Relaxed structures: Pnma NiSi(111) on C2/c Li3TaO4(001)

3 cells of NiSi(111) on 3 of Li3TaO4(001), with [1-10] along [1-10]; the film is strained by −1.2% and −4.9% in the plane and +2.4% along its normal. The learned potential PET-MAD placed the film on the substrate, for up to three pairs of terminations. DFT then relaxed up to 6 Å on each side of the interface, with the rest of the substrate held and the rest of the film rigid, and the same atoms of each slab alone.

The strained slab of Pnma NiSi(111) alone (60 Ni and 60 Si atoms), relaxed in r2SCAN+rVV10:
120
Lattice="5.9714 0 0 -0.0593 17.914 0 0 0 25.6" pbc="T T F"
Ni 3.151 1.625 6.901
Ni 5.124 7.597 6.901
Ni 1.124 13.568 6.9
Ni 3.84 5.517 7.206
Ni 5.811 11.488 7.205
Ni 1.81 17.457 7.205
Si 1.656 5.637 7.591
Si 3.628 11.607 7.591
Si 5.598 17.58 7.591
Si 1.357 2.361 7.899
Si 3.328 8.331 7.897
Si 5.3 14.302 7.897
Si 3.747 3.461 7.992
Ni 5.949 4.14 8.013
Si 5.719 9.432 7.993
Ni 1.95 10.111 8.012
Si 1.719 15.402 7.994
Ni 3.921 16.081 8.012
Ni 5.175 1.762 8.395
Ni 1.175 7.734 8.396
Ni 3.147 13.704 8.396
Si 3.436 0.29 8.62
Si 5.407 6.262 8.621
Si 1.407 12.233 8.621
Ni 1.145 0.501 9.322
Ni 3.115 6.472 9.323
Ni 5.087 12.443 9.323
Ni 2.082 4.107 9.456
Ni 4.053 10.078 9.456
Ni 0.053 16.049 9.455
Si 5.822 4.288 10.241
Si 1.822 10.259 10.24
Si 3.793 16.23 10.24
Ni 4.05 2.901 10.481
Ni 0.049 8.872 10.482
Ni 2.02 14.844 10.481
Si 5.412 1.133 10.622
Si 1.411 7.105 10.623
Si 3.382 13.076 10.622
Si 1.816 2.223 10.682
Si 3.787 8.194 10.683
Si 5.758 14.166 10.682
Ni 3.183 0.465 10.883
Ni 5.154 6.436 10.884
Ni 1.153 12.407 10.884
Si 3.403 4.998 11.098
Si 5.374 10.969 11.098
Si 1.373 16.941 11.097
Ni 1.189 5.183 11.815
Ni 3.16 11.154 11.815
Ni 5.131 17.125 11.815
Ni 0.125 2.832 12.083
Ni 2.096 8.804 12.083
Ni 4.067 14.775 12.083
Si 3.879 3.038 12.8
Si 5.849 9.009 12.8
Si 1.849 14.981 12.8
Ni 2.133 1.613 13.036
Ni 4.103 7.585 13.036
Ni 0.103 13.556 13.036
Si 5.483 5.872 13.184
Si 1.482 11.844 13.184
Si 3.453 17.815 13.184
Si 5.873 0.9 13.26
Si 1.873 6.871 13.26
Si 3.843 12.842 13.26
Ni 3.251 5.157 13.407
Ni 5.221 11.128 13.407
Ni 1.22 17.099 13.407
Si 1.504 3.733 13.642
Si 3.474 9.704 13.642
Si 5.445 15.675 13.642
Ni 5.267 3.926 14.354
Ni 1.266 9.897 14.354
Ni 3.237 15.869 14.354
Ni 4.179 1.57 14.619
Ni 0.178 7.542 14.619
Ni 2.149 13.513 14.619
Si 1.949 1.713 15.329
Si 3.92 7.684 15.329
Si 5.89 13.656 15.329
Ni 0.216 0.292 15.524
Ni 2.187 6.264 15.524
Ni 4.158 12.235 15.524
Si 3.557 4.507 15.714
Si 5.527 10.479 15.714
Si 1.527 16.45 15.714
Ni 1.311 3.861 15.94
Si 5.911 5.651 15.875
Ni 3.282 9.832 15.94
Si 1.911 11.622 15.875
Ni 5.253 15.804 15.94
Si 3.881 17.594 15.875
Si 5.55 2.416 16.199
Si 1.55 8.387 16.199
Si 3.52 14.358 16.199
Ni 3.301 2.574 16.884
Ni 5.271 8.546 16.884
Ni 1.271 14.517 16.884
Ni 2.174 0.251 17.215
Ni 4.144 6.223 17.215
Ni 0.144 12.194 17.215
Si 0.006 0.288 17.894
Si 1.976 6.26 17.894
Si 3.947 12.231 17.894
Ni 0.136 4.939 18.093
Ni 2.107 10.911 18.093
Ni 4.078 16.882 18.093
Si 1.65 3.315 18.339
Si 3.62 9.286 18.339
Si 5.591 15.257 18.339
Ni 5.451 2.528 18.426
Si 3.901 4.258 18.418
Ni 1.45 8.5 18.426
Si 5.872 10.23 18.418
Ni 3.421 14.471 18.426
Si 1.871 16.201 18.418
Si 3.743 1.107 18.691
Si 5.714 7.078 18.691
Si 1.714 13.049 18.691

The interface (90 Li, 60 Ni, 120 O, 60 Si and 30 Ta atoms), relaxed in r2SCAN+rVV10:
360
Lattice="5.9714 0 0 -0.0593 17.914 0 0 0 46.08" pbc="T T F"
O 0.967 1.978 6.846
O 3.631 5.465 6.771
O 0.948 7.949 6.846
O 3.611 11.436 6.771
O 0.928 13.92 6.846
O 3.591 17.407 6.771
Li 5.227 0.831 6.977
Li 5.207 6.803 6.977
Li 5.188 12.774 6.977
Li 2.076 3.593 7.066
Li 5.08 4.143 7.077
Li 2.057 9.565 7.066
Li 5.06 10.114 7.077
Li 2.037 15.536 7.066
Li 5.04 16.085 7.077
O 0.797 5.197 7.21
O 0.778 11.169 7.21
O 0.758 17.14 7.21
Ta 2.146 0.547 7.267
O 3.642 2.212 7.287
Ta 2.126 6.519 7.267
O 3.622 8.183 7.287
Ta 2.106 12.49 7.267
O 3.602 14.155 7.287
Li 0.748 2.277 9.099
O 5.16 3.726 9.146
Li 0.728 8.248 9.099
O 5.14 9.697 9.146
Li 0.708 14.22 9.099
O 5.12 15.669 9.146
O 2.333 0.769 9.15
Ta 3.948 2.307 9.183
Li 0.451 5.229 9.221
O 2.314 6.741 9.15
Ta 3.928 8.278 9.183
Li 0.431 11.2 9.221
O 2.294 12.712 9.15
Ta 3.909 14.249 9.183
Li 0.412 17.172 9.221
O 5.179 0.869 9.267
O 2.318 3.642 9.315
O 5.159 6.841 9.267
O 2.298 9.614 9.315
O 5.139 12.812 9.267
O 2.278 15.585 9.315
Li 3.829 5.285 9.393
Li 3.81 11.256 9.393
Li 3.79 17.227 9.393
Li 2.15 0.758 11.219
O 3.622 2.334 11.179
O 0.794 5.15 11.223
Li 2.13 6.729 11.219
O 3.602 8.306 11.179
O 0.774 11.122 11.223
Li 2.11 12.7 11.219
O 3.582 14.277 11.179
O 0.754 17.093 11.223
Li 5.468 0.767 11.271
O 0.797 2.309 11.341
Ta 2.029 3.725 11.276
Li 5.449 6.738 11.271
O 0.777 8.28 11.341
Ta 2.009 9.696 11.276
Li 5.429 12.709 11.271
O 0.757 14.251 11.341
Ta 1.989 15.668 11.276
Li 5.204 3.742 11.389
O 3.643 5.137 11.38
Li 5.184 9.714 11.389
O 3.623 11.109 11.38
Li 5.164 15.685 11.389
O 3.603 17.08 11.38
Li 3.721 2.259 13.237
O 2.324 3.819 13.241
Li 3.701 8.23 13.237
O 2.305 9.79 13.241
Li 3.681 14.201 13.237
O 2.285 15.762 13.241
O 5.162 0.693 13.284
Li 0.752 1.988 13.332
Ta 3.718 5.432 13.34
O 5.142 6.665 13.284
Li 0.732 7.959 13.332
Ta 3.698 11.404 13.34
O 5.122 12.636 13.284
Li 0.712 13.93 13.332
Ta 3.678 17.375 13.34
O 2.313 0.696 13.387
O 5.136 3.837 13.43
Li 0.727 5.316 13.42
O 2.294 6.667 13.387
O 5.117 9.809 13.43
Li 0.707 11.287 13.42
O 2.274 12.639 13.387
O 5.097 15.78 13.43
Li 0.688 17.259 13.42
O 0.669 2.297 15.343
Li 2.236 3.648 15.31
O 3.798 5.127 15.3
O 0.65 8.268 15.343
Li 2.216 9.62 15.31
O 3.778 11.098 15.3
O 0.63 14.239 15.343
Li 2.196 15.591 15.31
O 3.758 17.07 15.3
Li 2.231 1.005 15.398
O 3.792 2.3 15.447
Ta 5.217 3.532 15.39
Li 2.211 6.976 15.398
O 3.773 8.271 15.447
Ta 5.197 9.503 15.39
Li 2.191 12.948 15.398
O 3.753 14.242 15.447
Ta 5.177 15.474 15.39
Li 5.233 0.734 15.494
O 0.639 5.145 15.489
Li 5.213 6.706 15.494
O 0.619 11.116 15.489
Li 5.194 12.677 15.494
O 0.599 17.088 15.489
O 2.183 0.684 17.399
Li 3.472 2.25 17.447
O 5.298 3.829 17.356
Li 3.733 5.22 17.352
O 2.163 6.656 17.399
Li 3.452 8.221 17.447
O 5.278 9.8 17.356
Li 3.713 11.191 17.352
O 2.143 12.627 17.399
Li 3.432 14.193 17.447
O 5.258 15.771 17.356
Li 3.693 17.163 17.352
O 5.327 0.669 17.545
Li 0.829 2.236 17.535
O 2.175 3.807 17.502
Ta 0.935 5.227 17.455
O 5.307 6.641 17.545
Li 0.809 8.208 17.535
O 2.155 9.779 17.502
Ta 0.916 11.199 17.455
O 5.287 12.612 17.545
Li 0.789 14.179 17.535
O 2.135 15.75 17.502
Ta 0.896 17.17 17.455
Li 5.127 3.74 19.426
O 0.63 5.307 19.416
Li 5.108 9.711 19.426
O 0.61 11.278 19.416
Li 5.088 15.682 19.426
O 0.59 17.249 19.416
Ta 5.021 0.749 19.506
O 3.781 2.169 19.459
Li 2.484 3.726 19.514
Ta 5.001 6.72 19.506
O 3.761 8.14 19.459
Li 2.465 9.697 19.514
Ta 4.981 12.691 19.506
O 3.742 14.111 19.459
Li 2.445 15.669 19.514
Li 2.223 0.756 19.609
O 0.658 2.147 19.605
O 3.774 5.292 19.562
Li 2.204 6.727 19.609
O 0.638 8.119 19.605
O 3.754 11.263 19.562
Li 2.184 12.699 19.609
O 0.619 14.09 19.605
O 3.734 17.235 19.562
O 5.328 0.84 21.47
O 2.19 3.667 21.497
Li 0.723 5.255 21.485
O 5.298 6.805 21.464
O 2.137 9.658 21.532
Li 0.675 11.219 21.525
O 5.253 12.771 21.475
O 2.108 15.599 21.529
Li 0.669 17.18 21.495
Li 3.752 2.324 21.642
Ta 0.762 2.45 21.559
O 5.309 3.675 21.613
Li 3.761 4.969 21.556
O 2.158 6.854 21.633
Li 3.703 8.304 21.614
Ta 0.708 8.428 21.569
O 5.25 9.653 21.626
Li 3.693 10.993 21.59
Ta 0.683 14.372 21.577
O 5.228 15.604 21.622
Li 3.664 16.912 21.56
O 2.179 0.846 21.658
O 2.098 12.79 21.716
Li 3.659 14.238 21.657
O 0.88 2.16 23.524
O 3.661 5.269 23.532
O 0.786 8.098 23.51
O 0.715 14.085 23.546
O 3.584 17.224 23.539
Ta 2.234 0.565 23.615
Li 5.231 0.687 23.564
Li 5.288 3.998 23.59
O 0.839 5.272 23.633
Ta 2.242 6.524 23.581
Li 5.19 6.703 23.621
O 3.586 11.276 23.642
Li 5.103 15.904 23.589
Li 2.313 3.713 23.687
Li 2.276 9.637 23.657
Li 5.104 9.878 23.652
O 0.719 11.245 23.707
Ta 2.135 12.489 23.696
Li 5.137 12.634 23.669
Li 2.156 15.671 23.71
O 0.761 17.239 23.656
O 3.663 2.16 23.767
O 3.651 8.113 23.803
O 3.501 14.078 23.865
O 5.329 3.611 25.532
Li 3.852 5.126 25.478
O 2.206 6.776 25.524
Li 0.556 14.385 25.495
O 4.945 15.629 25.529
Li 3.793 17.166 25.525
O 2.364 0.78 25.599
O 5.18 0.765 25.633
Li 0.635 8.085 25.61
O 2.259 9.537 25.637
Li 0.757 10.655 25.556
Li 0.382 17.185 25.627
Ta 4.047 2.271 25.711
Li 0.926 2.376 25.677
Li 0.618 5.251 25.663
O 5.043 6.734 25.701
O 5.118 9.572 25.714
Li 3.736 11.216 25.714
O 2.151 12.75 25.67
Ta 3.632 8.26 25.839
O 2.137 15.58 25.835
O 2.565 3.624 25.882
O 5.05 12.896 25.945
Ta 3.66 14.308 25.858
Ni 0.426 12.515 27.343
Ni 2.54 0.413 27.473
Ni 4.656 6.468 27.529
Ni 5.175 9.954 27.635
Ni 1.459 15.957 27.669
Ni 3.082 3.989 27.753
Si 5.219 16.052 28.317
Si 3.092 10.085 28.425
Si 1.009 4.284 28.481
Si 2.811 6.979 28.639
Si 0.843 0.995 28.714
Ni 5.39 2.723 28.696
Ni 1.384 8.683 28.73
Ni 3.446 14.665 28.654
Si 3.252 2.025 28.805
Si 4.784 12.953 28.759
Si 1.203 14.075 28.814
Si 5.148 8.11 28.899
Ni 4.665 0.289 29.006
Si 0.767 10.883 28.983
Ni 2.551 12.267 28.969
Si 4.695 4.899 29.143
Ni 0.6 6.352 29.134
Si 2.846 16.833 29.177
Ni 4.576 11.003 29.901
Ni 0.613 16.962 29.931
Ni 2.565 5.064 29.983
Ni 1.548 2.715 30.182
Ni 3.466 8.697 30.304
Ni 5.478 14.644 30.262
Si 5.287 2.924 30.929
Si 1.251 8.898 30.942
Si 3.254 14.873 30.92
Ni 3.553 1.497 31.169
Ni 5.486 7.485 31.216
Si 2.868 11.666 31.24
Ni 1.514 13.444 31.17
Si 0.87 5.712 31.329
Si 4.853 17.629 31.252
Si 1.302 0.807 31.362
Si 3.241 6.766 31.391
Si 5.237 12.723 31.387
Ni 4.626 5.048 31.521
Ni 0.661 11.024 31.466
Ni 2.624 16.997 31.531
Si 2.891 3.607 31.79
Si 4.872 9.623 31.803
Si 0.882 15.561 31.8
Ni 0.662 3.791 32.508
Ni 2.63 9.781 32.514
Ni 4.614 15.741 32.508
Ni 5.585 1.429 32.751
Ni 1.57 7.421 32.775
Ni 3.547 13.373 32.751
Si 3.358 1.653 33.484
Si 5.329 7.625 33.484
Si 1.328 13.596 33.484
Ni 1.612 0.229 33.719
Ni 3.583 6.2 33.719
Ni 5.554 12.171 33.719
Si 4.962 4.488 33.868
Si 1.352 5.486 33.943
Si 0.962 10.459 33.868
Si 3.323 11.458 33.943
Si 2.932 16.43 33.868
Si 5.293 17.429 33.943
Ni 2.73 3.772 34.09
Ni 4.701 9.743 34.09
Ni 0.7 15.715 34.09
Si 0.983 2.348 34.325
Si 2.954 8.319 34.325
Si 4.925 14.291 34.325
Ni 4.747 2.541 35.037
Ni 0.746 8.513 35.037
Ni 2.717 14.484 35.037
Ni 3.658 0.186 35.303
Ni 5.629 6.157 35.303
Ni 1.628 12.128 35.303
Si 1.428 0.329 36.012
Si 3.399 6.3 36.012
Si 5.37 12.271 36.012
Ni 1.667 4.879 36.207
Ni 3.637 10.851 36.207
Ni 5.608 16.822 36.207
Si 3.036 3.123 36.397
Si 5.007 9.094 36.397
Si 1.006 15.065 36.397
Ni 0.791 2.476 36.623
Si 5.391 4.266 36.559
Ni 2.762 8.448 36.623
Si 1.39 10.238 36.559
Ni 4.732 14.419 36.623
Si 3.361 16.209 36.559
Si 5.03 1.031 36.883
Si 1.029 7.002 36.883
Si 3 12.974 36.883
Ni 2.78 1.19 37.567
Ni 4.751 7.161 37.567
Ni 0.75 13.132 37.567
Ni 3.624 4.838 37.898
Ni 5.595 10.809 37.898
Ni 1.594 16.781 37.898
Si 1.456 4.875 38.577
Si 3.427 10.847 38.577
Si 5.397 16.818 38.577
Ni 5.587 3.554 38.776
Ni 1.587 9.526 38.776
Ni 3.557 15.497 38.776
Si 1.129 1.93 39.022
Si 3.1 7.901 39.022
Si 5.071 13.873 39.022
Ni 4.93 1.144 39.11
Si 3.381 2.874 39.102
Ni 0.93 7.115 39.11
Si 5.351 8.845 39.102
Ni 2.9 13.086 39.11
Si 1.351 14.816 39.102
Si 5.194 5.693 39.374
Si 1.193 11.665 39.374
Si 3.164 17.636 39.374

The interface (90 Li, 60 Ni, 120 O, 60 Si and 30 Ta atoms), relaxed in r2SCAN+rVV10:
360
Lattice="5.9714 0 0 -0.0593 17.914 0 0 0 46.08" pbc="T T F"
O 3.631 5.465 6.627
O 3.611 11.436 6.627
O 3.591 17.407 6.627
O 0.967 1.978 6.701
O 0.948 7.949 6.701
O 0.928 13.92 6.701
Li 5.227 0.831 6.832
Li 5.207 6.803 6.832
Li 5.188 12.774 6.832
Li 2.076 3.593 6.921
Li 5.08 4.143 6.932
Li 2.057 9.565 6.921
Li 5.06 10.114 6.932
Li 2.037 15.536 6.921
Li 5.04 16.085 6.932
Ta 2.146 0.547 7.122
O 3.642 2.212 7.142
O 0.797 5.197 7.065
Ta 2.126 6.519 7.122
O 3.622 8.183 7.142
O 0.778 11.169 7.065
Ta 2.106 12.49 7.122
O 3.602 14.155 7.142
O 0.758 17.14 7.065
O 2.333 0.769 9.005
Li 0.748 2.277 8.954
Ta 3.948 2.307 9.038
O 5.16 3.726 9.001
O 2.314 6.741 9.005
Li 0.728 8.248 8.954
Ta 3.928 8.278 9.038
O 5.14 9.697 9.001
O 2.294 12.712 9.005
Li 0.708 14.22 8.954
Ta 3.909 14.249 9.038
O 5.12 15.669 9.001
O 5.179 0.869 9.122
Li 0.451 5.229 9.076
O 5.159 6.841 9.122
Li 0.431 11.2 9.076
O 5.139 12.812 9.122
Li 0.412 17.172 9.076
O 2.318 3.642 9.17
Li 3.829 5.285 9.248
O 2.298 9.614 9.17
Li 3.81 11.256 9.248
O 2.278 15.585 9.17
Li 3.79 17.227 9.248
O 3.622 2.334 11.034
O 3.602 8.306 11.034
O 3.582 14.277 11.034
Li 2.15 0.758 11.074
Li 5.468 0.767 11.126
Ta 2.029 3.725 11.131
O 0.794 5.15 11.078
Li 2.13 6.729 11.074
Li 5.449 6.738 11.126
Ta 2.009 9.696 11.131
O 0.774 11.122 11.078
Li 2.11 12.7 11.074
Li 5.429 12.709 11.126
Ta 1.989 15.668 11.131
O 0.754 17.093 11.078
O 0.797 2.309 11.196
Li 5.204 3.742 11.244
O 3.643 5.137 11.235
O 0.777 8.28 11.196
Li 5.184 9.714 11.244
O 3.623 11.109 11.235
O 0.757 14.251 11.196
Li 5.164 15.685 11.244
O 3.603 17.08 11.235
O 5.162 0.693 13.139
Li 3.721 2.259 13.092
O 2.324 3.819 13.096
O 5.142 6.665 13.139
Li 3.701 8.23 13.092
O 2.305 9.79 13.096
O 5.122 12.636 13.139
Li 3.681 14.201 13.092
O 2.285 15.762 13.096
O 2.313 0.696 13.242
Li 0.752 1.988 13.187
Ta 3.718 5.432 13.195
O 2.294 6.667 13.242
Li 0.732 7.959 13.187
Ta 3.698 11.404 13.195
O 2.274 12.639 13.242
Li 0.712 13.93 13.187
Ta 3.678 17.375 13.195
O 5.136 3.837 13.285
Li 0.727 5.316 13.275
O 5.117 9.809 13.285
Li 0.707 11.287 13.275
O 5.097 15.78 13.285
Li 0.688 17.259 13.275
O 0.669 2.297 15.198
Ta 5.217 3.532 15.245
Li 2.236 3.648 15.165
O 3.798 5.127 15.155
O 0.65 8.268 15.198
Ta 5.197 9.503 15.245
Li 2.216 9.62 15.165
O 3.778 11.098 15.155
O 0.63 14.239 15.198
Ta 5.177 15.474 15.245
Li 2.196 15.591 15.165
O 3.758 17.07 15.155
Li 5.233 0.734 15.349
Li 2.231 1.005 15.253
O 3.792 2.3 15.302
O 0.639 5.145 15.344
Li 5.213 6.706 15.349
Li 2.211 6.976 15.253
O 3.773 8.271 15.302
O 0.619 11.116 15.344
Li 5.194 12.677 15.349
Li 2.191 12.948 15.253
O 3.753 14.242 15.302
O 0.599 17.088 15.344
O 5.298 3.829 17.211
Li 3.733 5.22 17.207
O 5.278 9.8 17.211
Li 3.713 11.191 17.207
O 5.258 15.771 17.211
Li 3.693 17.163 17.207
O 2.183 0.684 17.254
Li 3.472 2.25 17.302
Ta 0.935 5.227 17.31
O 2.163 6.656 17.254
Li 3.452 8.221 17.302
Ta 0.916 11.199 17.31
O 2.143 12.627 17.254
Li 3.432 14.193 17.302
Ta 0.896 17.17 17.31
O 5.327 0.669 17.4
Li 0.829 2.236 17.39
O 2.175 3.807 17.357
O 5.307 6.641 17.4
Li 0.809 8.208 17.39
O 2.155 9.779 17.357
O 5.287 12.612 17.4
Li 0.789 14.179 17.39
O 2.135 15.75 17.357
O 3.781 2.169 19.314
Li 5.127 3.74 19.281
O 0.63 5.307 19.271
O 3.761 8.14 19.314
Li 5.108 9.711 19.281
O 0.61 11.278 19.271
O 3.742 14.111 19.314
Li 5.088 15.682 19.281
O 0.59 17.249 19.271
Ta 5.021 0.749 19.361
Li 2.484 3.726 19.369
O 3.774 5.292 19.417
Ta 5.001 6.72 19.361
Li 2.465 9.697 19.369
O 3.754 11.263 19.417
Ta 4.981 12.691 19.361
Li 2.445 15.669 19.369
O 3.734 17.235 19.417
Li 2.223 0.756 19.464
O 0.658 2.147 19.46
Li 2.204 6.727 19.464
O 0.638 8.119 19.46
Li 2.184 12.699 19.464
O 0.619 14.09 19.46
O 5.28 0.827 21.33
O 5.309 6.796 21.324
Li 0.721 11.203 21.334
O 5.294 12.782 21.324
Li 3.664 2.345 21.421
Ta 0.69 2.457 21.437
O 2.128 3.66 21.394
Li 3.692 5.006 21.431
Li 0.71 5.265 21.369
Ta 0.756 8.404 21.426
O 2.174 9.636 21.358
Li 3.751 10.907 21.413
Ta 0.701 14.4 21.426
O 2.119 15.642 21.377
Li 3.682 16.919 21.439
Li 0.657 17.178 21.385
O 5.23 3.668 21.478
O 2.165 6.798 21.509
Li 3.741 8.272 21.522
O 5.304 9.641 21.472
O 2.156 12.838 21.494
Li 3.692 14.284 21.49
O 5.24 15.626 21.486
O 2.142 0.884 21.568
Li 5.147 0.656 23.355
O 0.657 2.125 23.398
O 0.86 8.113 23.373
Li 5.276 9.972 23.443
O 3.676 11.272 23.393
Ta 2.247 12.498 23.437
Li 5.242 12.622 23.424
O 0.798 14.093 23.378
Ta 2.192 0.583 23.513
Li 5.08 3.923 23.503
O 3.624 5.217 23.462
O 0.794 5.275 23.544
Ta 2.234 6.498 23.492
Li 5.233 6.621 23.453
O 0.842 11.26 23.492
Li 5.138 15.834 23.533
O 3.553 17.248 23.5
O 3.659 8.106 23.572
Li 2.298 9.663 23.568
Li 2.203 15.645 23.572
O 0.71 17.228 23.555
Li 2.127 3.699 23.67
O 3.608 14.156 23.668
O 3.483 2.124 23.933
Li 0.204 2.167 25.442
O 2.344 6.772 25.418
O 5.28 9.61 25.371
O 2.288 12.758 25.392
O 1.964 0.722 25.51
O 5.188 6.76 25.483
Ta 4.018 8.25 25.518
Li 0.907 8.308 25.485
Li 3.853 11.084 25.488
O 5.156 12.708 25.515
O 5.084 15.583 25.545
Li 3.744 17.066 25.495
Li 0.707 5.424 25.622
O 2.498 9.582 25.638
Li 0.658 11.153 25.562
Li 0.756 14.121 25.567
Li 0.636 16.948 25.564
O 1.739 3.54 25.717
Li 3.799 5.387 25.656
Ta 3.884 14.03 25.662
O 2.224 15.603 25.82
Ta 3.094 2.236 26.044
O 4.622 3.633 26.048
O 4.803 0.768 26.128
Si 2.513 15.623 27.516
Ni 1.214 3.355 27.65
Ni 2.788 9.465 27.579
Ni 4.809 15.669 27.574
Si 4.81 0.575 27.838
Si 4.935 3.801 27.777
Si 0.7 9.882 28.224
Si 1.192 1.294 28.429
Si 2.926 7.383 28.399
Si 2.483 12.772 28.386
Si 4.726 13.579 28.425
Ni 3.316 2.184 28.478
Si 0.646 6.707 28.473
Ni 5.041 8.302 28.471
Ni 0.94 14.336 28.502
Ni 2.635 17.632 28.593
Ni 4.468 5.837 28.673
Si 4.421 10.547 28.808
Ni 0.259 11.965 28.791
Si 0.651 16.571 28.798
Si 2.74 4.435 28.903
Ni 5.549 2.324 29.575
Ni 0.537 4.759 29.586
Ni 2.34 10.833 29.642
Ni 4.566 16.804 29.671
Ni 1.386 8.439 29.882
Ni 3.253 14.504 29.941
Si 3.311 2.634 30.668
Si 5.138 8.668 30.663
Si 1.099 14.631 30.703
Ni 1.517 1.211 30.814
Ni 3.434 7.193 30.817
Ni 5.316 13.24 30.84
Si 4.806 5.418 30.957
Si 0.7 11.467 31.027
Si 2.83 17.358 30.961
Si 5.214 0.618 31.062
Si 1.189 6.49 31.054
Si 3.081 12.544 31.056
Ni 2.568 4.75 31.23
Ni 4.453 10.801 31.205
Ni 0.564 16.76 31.212
Si 0.773 3.312 31.378
Si 2.752 9.326 31.455
Si 4.723 15.367 31.482
Ni 4.577 3.551 32.239
Ni 0.537 9.529 32.2
Ni 2.519 15.5 32.216
Ni 5.47 7.157 32.44
Ni 3.499 1.188 32.464
Ni 1.44 13.154 32.478
Si 1.272 1.416 33.169
Si 3.243 7.388 33.169
Si 5.214 13.359 33.169
Ni 1.497 5.963 33.405
Ni 3.468 11.934 33.405
Ni 5.438 17.905 33.405
Si 2.876 4.25 33.553
Si 5.238 5.249 33.628
Si 4.847 10.222 33.553
Si 1.237 11.22 33.628
Si 0.846 16.193 33.553
Si 3.208 17.192 33.628
Ni 0.644 3.535 33.776
Ni 2.615 9.506 33.776
Ni 4.586 15.478 33.776
Si 4.869 2.111 34.011
Si 0.868 8.082 34.011
Si 2.839 14.053 34.011
Ni 2.664 2.296 34.708
Ni 4.635 8.268 34.708
Ni 0.634 14.239 34.708
Ni 3.552 5.925 34.984
Ni 5.522 11.896 34.984
Ni 1.522 17.867 34.984
Si 5.328 0.112 35.7
Si 1.327 6.083 35.7
Si 3.298 12.055 35.7
Ni 5.552 4.658 35.913
Ni 1.551 10.629 35.913
Ni 3.522 16.6 35.913
Si 0.957 2.897 36.076
Si 2.927 8.868 36.076
Si 4.898 14.84 36.076
Si 3.325 4.006 36.187
Si 5.296 9.978 36.187
Si 1.295 15.949 36.187
Ni 4.695 2.236 36.324
Ni 0.694 8.207 36.324
Ni 2.665 14.178 36.324
Si 2.943 0.819 36.555
Si 4.914 6.79 36.555
Si 0.913 12.762 36.555
Ni 0.726 0.986 37.262
Ni 2.697 6.957 37.262
Ni 4.668 12.928 37.262
Ni 1.609 4.598 37.49
Ni 3.579 10.569 37.49
Ni 5.55 16.541 37.49
Si 5.371 4.732 38.275
Si 1.37 10.703 38.275
Si 3.341 16.675 38.275
Ni 3.571 3.392 38.425
Ni 5.542 9.364 38.425
Ni 1.541 15.335 38.425
Ni 2.885 0.989 38.782
Si 5.113 1.864 38.838
Si 1.382 2.703 38.784
Ni 4.856 6.96 38.782
Si 1.112 7.836 38.838
Si 3.353 8.675 38.784
Ni 0.855 12.932 38.782
Si 3.083 13.807 38.838
Si 5.323 14.646 38.784
Si 3.128 5.521 39.113
Si 5.098 11.492 39.113
Si 1.098 17.464 39.113
Ni 0.967 5.753 39.528
Ni 2.938 11.724 39.528
Ni 4.908 17.695 39.528
